Relaxed structures from a DFT study of these cases:
- HfCl4 adsorbed on bare amorphous HfO2
- the reaction HfCl4 → HfCl3* + Cl* on bare amorphous HfO2

They can include metastable forms and reference structures, such as a clean host or a free molecule. Learned potentials proposed many of the starting structures, and made any amorphous part.

A slab (Cl4H6Hf29O59), relaxed in r2SCAN+rVV10 with the first 49 atoms held:
98
Lattice="11.0452 0 0 -0.3012 10.8186 0 0 0 30" pbc="T T F"
H 3.936 6.808 6
O 4.146 7.474 6.655
H 0.503 1.544 7.021
H 2.618 3.776 7.006
O 1.034 0.885 7.479
O 1.971 3.436 7.627
H 6.892 8.544 7.691
O 1.544 9.102 7.87
O 9.528 8.735 8.066
Hf 3.057 7.979 8.209
H 4.377 10.627 8.22
O 2.018 6.307 8.3
O 4.565 9.685 8.312
O 6.901 8.256 8.61
Hf -0.088 9.996 8.558
O 10.165 4.413 8.75
Hf 2.333 1.742 8.914
O 4.261 1.958 8.916
Hf 1.026 4.792 8.981
H 6.879 6.044 8.958
O 9.872 0.572 9.287
O 6.962 5.309 9.578
O 7.57 2.533 9.751
Hf 8.725 8.243 9.782
O 1.72 0.124 9.932
Hf 5.617 9.168 10.042
O 1.548 3.061 10.13
Hf 8.717 4.309 10.109
O 3.958 7.954 10.117
Hf 5.618 2.347 10.356
O 9.403 6.454 10.39
O 10.53 9.066 10.431
O 5.564 0.263 10.567
Hf 8.797 1.012 10.78
O 7.66 9.826 10.836
O 0.983 5.385 10.872
O 5.046 4.194 10.951
O 6.887 7.56 10.973
O 9.74 2.813 11.216
Hf 6.206 5.764 11.69
O 1.466 8.172 11.661
Hf 0.732 10.249 11.7
Hf -0.152 6.857 11.828
Hf 0.517 3.438 11.92
O 7.726 4.499 11.956
O 4.279 2.08 12.061
O 6.846 1.814 12.203
Hf 3.387 7.977 12.179
O 5.192 9.052 12.168
O 9.924 0.182 12.277
O 0.969 1.486 12.33
O 4.156 6.131 12.32
O 2.818 10.202 12.523
Hf 5.196 0.309 12.636
O 10.342 5.075 12.64
Hf 3.989 3.961 12.75
Hf 7.408 8.707 12.762
O 9.42 8.071 12.881
O 2.016 4.099 13.179
O 6.765 6.89 13.425
O 5.749 4.418 13.643
O 6.698 10.434 13.591
Hf 7.438 3.115 13.654
O 0.439 9.88 13.704
Hf 10.718 1.033 13.991
O 0.504 6.881 14.034
O -0.074 3.108 14.195
O 3.057 8.12 14.24
O 8.722 1.659 14.406
O 4.484 0.253 14.517
O 3.785 2.901 14.569
Hf 10.396 5.146 14.629
Hf 2.321 10.149 14.644
O 8.395 4.69 14.686
O 1.591 1.202 14.949
Hf 10.226 8.564 14.892
Hf 1.9 3.225 15.044
O 7.936 8.661 14.976
O 6.271 2.47 15.212
Hf 7.564 6.506 15.218
O 3.482 5.342 15.287
Hf 7.644 10.774 15.303
Hf 2.125 6.762 15.438
O 9.676 10.48 15.379
O 9.557 6.744 15.648
Hf 5.082 4.176 15.78
O 0.975 4.933 15.824
O 1.109 8.816 15.872
Hf 4.909 1.11 16.288
O 6.271 5.683 16.362
O 6.58 0.16 16.683
O 2.968 10.571 16.667
O 4.443 2.861 17.113
Cl 2.687 7.305 17.756
Hf 1.43 9.81 17.768
Cl 0.774 1.197 17.884
Cl 10.204 8.799 17.959
Cl 2.284 9.756 19.938

A slab (Cl4H6Hf29O59), relaxed in r2SCAN+rVV10 with the first 49 atoms held:
98
Lattice="11.0452 0 0 -0.3012 10.8186 0 0 0 30" pbc="T T F"
H 3.936 6.808 6
O 4.146 7.474 6.655
H 0.503 1.544 7.021
H 2.618 3.776 7.006
O 1.034 0.885 7.479
O 1.971 3.436 7.627
H 6.892 8.544 7.691
O 1.544 9.102 7.87
O 9.528 8.735 8.066
Hf 3.057 7.979 8.209
H 4.377 10.627 8.22
O 2.018 6.307 8.3
O 4.565 9.685 8.312
O 6.901 8.256 8.61
Hf -0.088 9.996 8.558
O 10.165 4.413 8.75
Hf 2.333 1.742 8.914
O 4.261 1.958 8.916
Hf 1.026 4.792 8.981
H 6.879 6.044 8.958
O 9.872 0.572 9.287
O 6.962 5.309 9.578
O 7.57 2.533 9.751
Hf 8.725 8.243 9.782
O 1.72 0.124 9.932
Hf 5.617 9.168 10.042
O 1.548 3.061 10.13
Hf 8.717 4.309 10.109
O 3.958 7.954 10.117
Hf 5.618 2.347 10.356
O 9.403 6.454 10.39
O 10.53 9.066 10.431
O 5.564 0.263 10.567
Hf 8.797 1.012 10.78
O 7.66 9.826 10.836
O 0.983 5.385 10.872
O 5.046 4.194 10.951
O 6.887 7.56 10.973
O 9.74 2.813 11.216
Hf 6.206 5.764 11.69
O 1.466 8.172 11.661
Hf 0.732 10.249 11.7
Hf -0.152 6.857 11.828
Hf 0.517 3.438 11.92
O 7.726 4.499 11.956
O 4.279 2.08 12.061
O 6.846 1.814 12.203
Hf 3.387 7.977 12.179
O 5.192 9.052 12.168
O 9.938 0.186 12.282
O 4.172 6.134 12.324
O 0.987 1.487 12.358
O 2.815 10.216 12.533
Hf 5.169 0.308 12.643
O 10.341 5.084 12.639
Hf 4.003 3.96 12.745
Hf 7.382 8.716 12.758
O 9.428 8.084 12.862
O 2.033 4.113 13.144
O 6.767 6.89 13.423
Hf 7.445 3.114 13.648
O 5.757 4.421 13.646
O 6.688 10.444 13.585
O 0.455 9.899 13.719
Hf 10.734 1.043 14.015
O 0.492 6.884 14.056
O -0.073 3.125 14.157
O 2.941 8.106 14.19
O 8.741 1.66 14.414
O 4.482 0.217 14.537
O 3.802 2.872 14.552
Hf 10.39 5.165 14.632
O 8.396 4.708 14.686
Hf 2.307 10.141 14.684
Hf 10.226 8.553 14.801
O 7.941 8.665 14.939
Hf 1.916 3.269 15.002
O 1.546 1.237 15.053
O 6.283 2.462 15.199
Hf 7.556 6.509 15.221
O 3.399 5.246 15.332
Hf 7.653 10.774 15.29
O 9.681 10.447 15.407
Hf 2.112 6.769 15.555
O 9.552 6.789 15.681
Hf 5.073 4.168 15.778
O 0.94 4.899 15.818
O 1.125 8.799 15.923
Hf 4.944 1.116 16.288
O 6.282 5.654 16.357
O 6.617 0.166 16.689
O 2.974 10.665 16.712
Cl 3.992 7.832 16.951
O 4.484 2.857 17.127
Hf 2.002 9.346 17.849
Cl 1.203 6.889 18.033
Cl 0.023 10.475 18.439
Cl 3.157 9.552 19.878

A slab (Cl4H6Hf29O59), relaxed in r2SCAN+rVV10 with the first 49 atoms held:
98
Lattice="11.0452 0 0 -0.3012 10.8186 0 0 0 30" pbc="T T F"
H 3.936 6.808 6
O 4.146 7.474 6.655
H 0.503 1.544 7.021
H 2.618 3.776 7.006
O 1.034 0.885 7.479
O 1.971 3.436 7.627
H 6.892 8.544 7.691
O 1.544 9.102 7.87
O 9.528 8.735 8.066
Hf 3.057 7.979 8.209
H 4.377 10.627 8.22
O 2.018 6.307 8.3
O 4.565 9.685 8.312
O 6.901 8.256 8.61
Hf -0.088 9.996 8.558
O 10.165 4.413 8.75
Hf 2.333 1.742 8.914
O 4.261 1.958 8.916
Hf 1.026 4.792 8.981
H 6.879 6.044 8.958
O 9.872 0.572 9.287
O 6.962 5.309 9.578
O 7.57 2.533 9.751
Hf 8.725 8.243 9.782
O 1.72 0.124 9.932
Hf 5.617 9.168 10.042
O 1.548 3.061 10.13
Hf 8.717 4.309 10.109
O 3.958 7.954 10.117
Hf 5.618 2.347 10.356
O 9.403 6.454 10.39
O 10.53 9.066 10.431
O 5.564 0.263 10.567
Hf 8.797 1.012 10.78
O 7.66 9.826 10.836
O 0.983 5.385 10.872
O 5.046 4.194 10.951
O 6.887 7.56 10.973
O 9.74 2.813 11.216
Hf 6.206 5.764 11.69
O 1.466 8.172 11.661
Hf 0.732 10.249 11.7
Hf -0.152 6.857 11.828
Hf 0.517 3.438 11.92
O 7.726 4.499 11.956
O 4.279 2.08 12.061
O 6.846 1.814 12.203
Hf 3.387 7.977 12.179
O 5.192 9.052 12.168
O 9.884 0.21 12.342
O 4.175 6.144 12.282
O 0.948 1.488 12.401
O 2.79 10.186 12.517
Hf 5.125 0.295 12.62
O 10.328 5.034 12.641
Hf 3.932 3.98 12.701
Hf 7.392 8.72 12.741
O 9.444 8.085 12.791
O 1.979 4.041 13.184
O 6.784 6.892 13.46
O 5.727 4.416 13.617
O 6.643 10.445 13.588
Hf 7.408 3.157 13.67
O 0.454 9.942 13.737
O 0.493 6.842 13.93
Hf 10.727 1.061 14.068
O 3.057 8.155 14.221
O 3.845 2.83 14.411
O -0.082 3.104 14.358
O 4.38 0.298 14.473
O 8.648 1.655 14.465
Hf 10.386 5.119 14.629
O 8.374 4.735 14.708
Hf 10.244 8.575 14.765
O 8.007 8.716 14.806
Hf 2.285 10.085 14.774
O 3.408 5.382 14.915
O 1.631 1.215 15.155
Hf 2.018 3.268 15.158
Hf 7.563 6.611 15.305
Hf 7.607 10.735 15.277
O 6.209 2.622 15.41
Hf 2.033 6.84 15.386
O 9.666 10.468 15.449
Hf 4.941 4.387 15.636
O 9.583 6.8 15.644
O 1.004 5.022 15.846
O 1.017 8.603 15.826
Hf 4.673 1.448 16.082
O 6.239 5.647 16.324
O 6.299 0.011 16.468
O 3.32 10.344 16.647
O 3.617 3.167 16.713
Cl 3.548 7.343 17.387
Cl 6.956 8.252 17.506
Hf 4.811 9.65 17.736
Cl 5 1.231 18.634
Cl 4.629 9.113 20.017

A slab (Cl4H6Hf29O59), relaxed in r2SCAN+rVV10 with the first 49 atoms held:
98
Lattice="11.0452 0 0 -0.3012 10.8186 0 0 0 30" pbc="T T F"
H 3.936 6.808 6
O 4.146 7.474 6.655
H 0.503 1.544 7.021
H 2.618 3.776 7.006
O 1.034 0.885 7.479
O 1.971 3.436 7.627
H 6.892 8.544 7.691
O 1.544 9.102 7.87
O 9.528 8.735 8.066
Hf 3.057 7.979 8.209
H 4.377 10.627 8.22
O 2.018 6.307 8.3
O 4.565 9.685 8.312
O 6.901 8.256 8.61
Hf -0.088 9.996 8.558
O 10.165 4.413 8.75
Hf 2.333 1.742 8.914
O 4.261 1.958 8.916
Hf 1.026 4.792 8.981
H 6.879 6.044 8.958
O 9.872 0.572 9.287
O 6.962 5.309 9.578
O 7.57 2.533 9.751
Hf 8.725 8.243 9.782
O 1.72 0.124 9.932
Hf 5.617 9.168 10.042
O 1.548 3.061 10.13
Hf 8.717 4.309 10.109
O 3.958 7.954 10.117
Hf 5.618 2.347 10.356
O 9.403 6.454 10.39
O 10.53 9.066 10.431
O 5.564 0.263 10.567
Hf 8.797 1.012 10.78
O 7.66 9.826 10.836
O 0.983 5.385 10.872
O 5.046 4.194 10.951
O 6.887 7.56 10.973
O 9.74 2.813 11.216
Hf 6.206 5.764 11.69
O 1.466 8.172 11.661
Hf 0.732 10.249 11.7
Hf -0.152 6.857 11.828
Hf 0.517 3.438 11.92
O 7.726 4.499 11.956
O 4.279 2.08 12.061
O 6.846 1.814 12.203
Hf 3.387 7.977 12.179
O 5.192 9.052 12.168
O 9.92 0.198 12.311
O 4.162 6.151 12.286
O 0.975 1.487 12.388
Hf 5.122 0.304 12.644
O 10.322 5.04 12.628
O 2.808 10.201 12.559
Hf 3.927 3.998 12.69
Hf 7.385 8.719 12.747
O 9.424 8.084 12.836
O 1.973 4.091 13.185
O 6.782 6.889 13.417
O 5.737 4.452 13.598
O 6.656 10.435 13.581
Hf 7.402 3.139 13.652
O 0.46 9.921 13.725
O 0.499 6.825 13.932
Hf 10.745 1.054 14.046
O 3.061 8.143 14.237
O -0.05 3.093 14.308
O 8.693 1.665 14.417
O 3.84 2.901 14.38
O 4.429 0.304 14.552
Hf 10.418 5.093 14.617
O 8.402 4.695 14.685
Hf 10.249 8.559 14.797
Hf 2.287 10.089 14.753
O 7.94 8.656 14.943
O 3.441 5.4 15.038
O 1.618 1.202 15.135
Hf 2.053 3.231 15.14
Hf 7.59 6.524 15.205
O 6.228 2.642 15.349
Hf 7.648 10.76 15.263
Hf 2.025 6.808 15.382
O 9.692 10.453 15.434
O 9.598 6.761 15.646
Hf 4.99 4.333 15.657
O 1.012 4.97 15.835
O 1.012 8.611 15.817
Hf 4.881 1.273 16.247
O 6.231 5.758 16.321
O 6.567 0.269 16.562
O 3.21 10.32 16.677
O 3.817 3.052 16.75
Cl 2.983 7.135 17.706
Hf 3.609 9.553 18.405
Cl 4.696 1.019 18.909
Cl 5.722 8.63 18.861
Cl 1.911 9.566 19.992

A slab (Cl4H6Hf29O59), relaxed in r2SCAN+rVV10 with the first 49 atoms held:
98
Lattice="11.0452 0 0 -0.3012 10.8186 0 0 0 30" pbc="T T F"
H 3.936 6.808 6
O 4.146 7.474 6.655
H 0.503 1.544 7.021
H 2.618 3.776 7.006
O 1.034 0.885 7.479
O 1.971 3.436 7.627
H 6.892 8.544 7.691
O 1.544 9.102 7.87
O 9.528 8.735 8.066
Hf 3.057 7.979 8.209
H 4.377 10.627 8.22
O 2.018 6.307 8.3
O 4.565 9.685 8.312
O 6.901 8.256 8.61
Hf -0.088 9.996 8.558
O 10.165 4.413 8.75
Hf 2.333 1.742 8.914
O 4.261 1.958 8.916
Hf 1.026 4.792 8.981
H 6.879 6.044 8.958
O 9.872 0.572 9.287
O 6.962 5.309 9.578
O 7.57 2.533 9.751
Hf 8.725 8.243 9.782
O 1.72 0.124 9.932
Hf 5.617 9.168 10.042
O 1.548 3.061 10.13
Hf 8.717 4.309 10.109
O 3.958 7.954 10.117
Hf 5.618 2.347 10.356
O 9.403 6.454 10.39
O 10.53 9.066 10.431
O 5.564 0.263 10.567
Hf 8.797 1.012 10.78
O 7.66 9.826 10.836
O 0.983 5.385 10.872
O 5.046 4.194 10.951
O 6.887 7.56 10.973
O 9.74 2.813 11.216
Hf 6.206 5.764 11.69
O 1.466 8.172 11.661
Hf 0.732 10.249 11.7
Hf -0.152 6.857 11.828
Hf 0.517 3.438 11.92
O 7.726 4.499 11.956
O 4.279 2.08 12.061
O 6.846 1.814 12.203
Hf 3.387 7.977 12.179
O 5.192 9.052 12.168
O 9.927 0.215 12.312
O 4.191 6.14 12.346
O 0.989 1.501 12.396
O 2.78 10.162 12.519
Hf 5.178 0.298 12.618
O 10.315 5.042 12.624
Hf 3.984 3.949 12.731
O 9.461 8.124 12.775
Hf 7.408 8.7 12.759
O 2.019 4.101 13.173
O 6.959 6.819 13.411
O 6.668 10.47 13.599
Hf 7.441 3.163 13.657
O 5.724 4.401 13.666
O 0.447 9.951 13.745
Hf 10.739 1.062 14.049
O 0.431 6.845 13.968
O -0.06 3.129 14.249
O 2.836 8.103 14.179
O 4.329 0.291 14.421
O 8.715 1.668 14.422
O 3.803 2.845 14.541
Hf 10.297 5.147 14.616
O 8.347 4.706 14.739
Hf 10.214 8.582 14.772
O 8.056 8.778 14.812
Hf 2.251 10.081 14.756
Hf 1.92 3.325 15.067
O 1.602 1.244 15.166
O 6.29 2.47 15.273
O 3.343 5.293 15.253
Cl 5.286 8.081 15.272
Hf 7.635 10.79 15.283
Hf 7.488 6.657 15.393
Hf 1.947 6.828 15.456
O 9.672 10.512 15.459
O 9.521 6.816 15.639
Hf 5.001 4.29 15.754
O 0.883 4.99 15.858
O 0.977 8.623 15.875
Hf 4.778 1.339 16.053
O 6.348 5.487 16.447
O 6.357 0.041 16.627
O 3.434 10.36 16.674
O 4.178 2.962 17.021
Hf 4.919 9.29 17.425
Cl 3.214 7.328 17.703
Cl 7.281 8.168 17.711
Cl 4.871 9.904 19.676

A slab (Cl4H6Hf29O59), relaxed in r2SCAN+rVV10 with the first 49 atoms held:
98
Lattice="11.0452 0 0 -0.3012 10.8186 0 0 0 30" pbc="T T F"
H 3.936 6.808 6
O 4.146 7.474 6.655
H 0.503 1.544 7.021
H 2.618 3.776 7.006
O 1.034 0.885 7.479
O 1.971 3.436 7.627
H 6.892 8.544 7.691
O 1.544 9.102 7.87
O 9.528 8.735 8.066
Hf 3.057 7.979 8.209
H 4.377 10.627 8.22
O 2.018 6.307 8.3
O 4.565 9.685 8.312
O 6.901 8.256 8.61
Hf -0.088 9.996 8.558
O 10.165 4.413 8.75
Hf 2.333 1.742 8.914
O 4.261 1.958 8.916
Hf 1.026 4.792 8.981
H 6.879 6.044 8.958
O 9.872 0.572 9.287
O 6.962 5.309 9.578
O 7.57 2.533 9.751
Hf 8.725 8.243 9.782
O 1.72 0.124 9.932
Hf 5.617 9.168 10.042
O 1.548 3.061 10.13
Hf 8.717 4.309 10.109
O 3.958 7.954 10.117
Hf 5.618 2.347 10.356
O 9.403 6.454 10.39
O 10.53 9.066 10.431
O 5.564 0.263 10.567
Hf 8.797 1.012 10.78
O 7.66 9.826 10.836
O 0.983 5.385 10.872
O 5.046 4.194 10.951
O 6.887 7.56 10.973
O 9.74 2.813 11.216
Hf 6.206 5.764 11.69
O 1.466 8.172 11.661
Hf 0.732 10.249 11.7
Hf -0.152 6.857 11.828
Hf 0.517 3.438 11.92
O 7.726 4.499 11.956
O 4.279 2.08 12.061
O 6.846 1.814 12.203
Hf 3.387 7.977 12.179
O 5.192 9.052 12.168
O 9.981 0.181 12.269
O 4.154 6.148 12.33
O 1.009 1.486 12.369
O 2.853 10.229 12.513
O 10.328 5.067 12.628
Hf 5.201 0.339 12.67
Hf 3.979 3.978 12.722
O 9.407 8.069 12.846
Hf 7.38 8.702 12.762
O 2 4.158 13.151
O 6.74 6.884 13.425
Hf 7.462 3.11 13.646
O 5.748 4.405 13.616
O 6.701 10.446 13.572
O 0.468 9.855 13.75
Hf 10.758 1.034 14.025
O 0.462 6.874 14.012
O -0.049 3.124 14.202
O 2.942 8.13 14.239
O 8.787 1.658 14.372
O 3.785 2.901 14.457
O 4.519 0.319 14.601
Hf 10.369 5.15 14.621
Hf 2.35 10.223 14.573
O 8.386 4.7 14.68
Hf 10.175 8.517 14.826
O 7.918 8.657 14.941
O 1.607 1.241 15.029
Hf 1.946 3.307 15.022
O 6.399 2.471 15.217
Hf 7.499 6.465 15.223
O 3.384 5.187 15.326
Hf 7.645 10.807 15.276
Hf 2.106 6.722 15.449
O 9.665 10.434 15.394
Hf 5.093 3.971 15.738
O 9.5 6.752 15.674
O 0.919 4.965 15.852
O 0.86 8.499 16.171
O 6.206 5.573 16.312
O 2.956 10.206 16.474
Hf 4.818 0.753 16.631
O 6.652 0.065 16.721
O 4.353 2.627 17.021
Cl 3.267 7.291 17.557
Hf 1.696 9.404 17.855
Cl 0.549 0.434 18.029
Cl 3.755 10.682 19.005
Cl 0.927 8.253 19.764
